Relaxed surfaces of UHf3C4 (Cmmm)

Miller indices refer to the conventional cell with roughly a = 9.4 Å, b = 6.6 Å, c = 3.3 Å. A slab's termination, or an adsorbate's site, needn't be the most stable one. Unless it was free, the lattice is the bulk crystal's, which may come from another functional.

A (100) slab (8 C, 6 Hf and 2 U atoms), relaxed in RPBE with the first 8 atoms held:
16
Lattice="3.3611 0 0 0 6.7659 0 0 0 22.5724" pbc="T T F"
C 0 0 6.474
Hf 1.681 1.629 6.593
C 0 3.383 6.598
Hf 1.681 5.137 6.593
Hf 0 0 8.864
C 1.681 1.667 8.864
U 0 3.383 8.864
C 1.681 5.099 8.864
Hf 1.681 1.645 11.213
C 0 3.383 11.214
Hf 1.681 5.121 11.213
C 0 0 11.298
Hf 0 3.383 13.412
C 1.681 1.689 13.575
C 1.681 5.077 13.575
U 0 0 13.684

A (100) slab (8 C, 6 Hf and 2 U atoms), relaxed in RPBE with the first 8 atoms held:
16
Lattice="3.3611 0 0 0 6.7659 0 0 0 22.5724" pbc="T T F"
U 0 0 6.405
C 1.681 1.691 6.488
C 1.681 5.074 6.488
Hf 0 3.383 6.641
C 0 0 8.804
Hf 1.681 1.691 8.834
Hf 1.681 5.074 8.834
C 0 3.383 8.864
Hf 0 0 11.138
C 1.681 1.655 11.228
U 0 3.383 11.221
C 1.681 5.111 11.228
Hf 1.681 1.619 13.479
C 0 3.383 13.472
Hf 1.681 5.147 13.479
C 0 0 13.594

A (100) slab with N added as an adsorbate (16 C, 12 Hf, 1 N and 4 U atoms), relaxed in RPBE with the first 16 atoms held:
33
Lattice="6.7222 0 0 0 6.7659 0 0 0 22.5724" pbc="T T F"
C 0 0 6.474
C 3.361 0 6.474
Hf 1.681 1.629 6.593
Hf 5.042 1.629 6.593
C 0 3.383 6.598
C 3.361 3.383 6.598
Hf 1.681 5.137 6.593
Hf 5.042 5.137 6.593
Hf 0 0 8.864
Hf 3.361 0 8.864
C 1.681 1.667 8.864
C 5.042 1.667 8.864
U 0 3.383 8.864
U 3.361 3.383 8.864
C 1.681 5.099 8.864
C 5.042 5.099 8.864
Hf 1.681 1.642 11.21
C 3.363 3.391 11.216
C 6.721 3.391 11.216
Hf 1.681 5.133 11.203
Hf 5.042 5.134 11.213
C 0.004 0.005 11.283
C 3.357 0.005 11.283
Hf 5.042 1.637 11.256
Hf 0.031 3.424 13.406
Hf 3.33 3.424 13.406
C 1.681 1.717 13.565
C 5.042 1.835 13.569
C 1.681 5.073 13.557
C 5.042 5.085 13.555
U 3.366 0.013 13.704
U 6.717 0.013 13.704
N 5.042 1.057 14.753
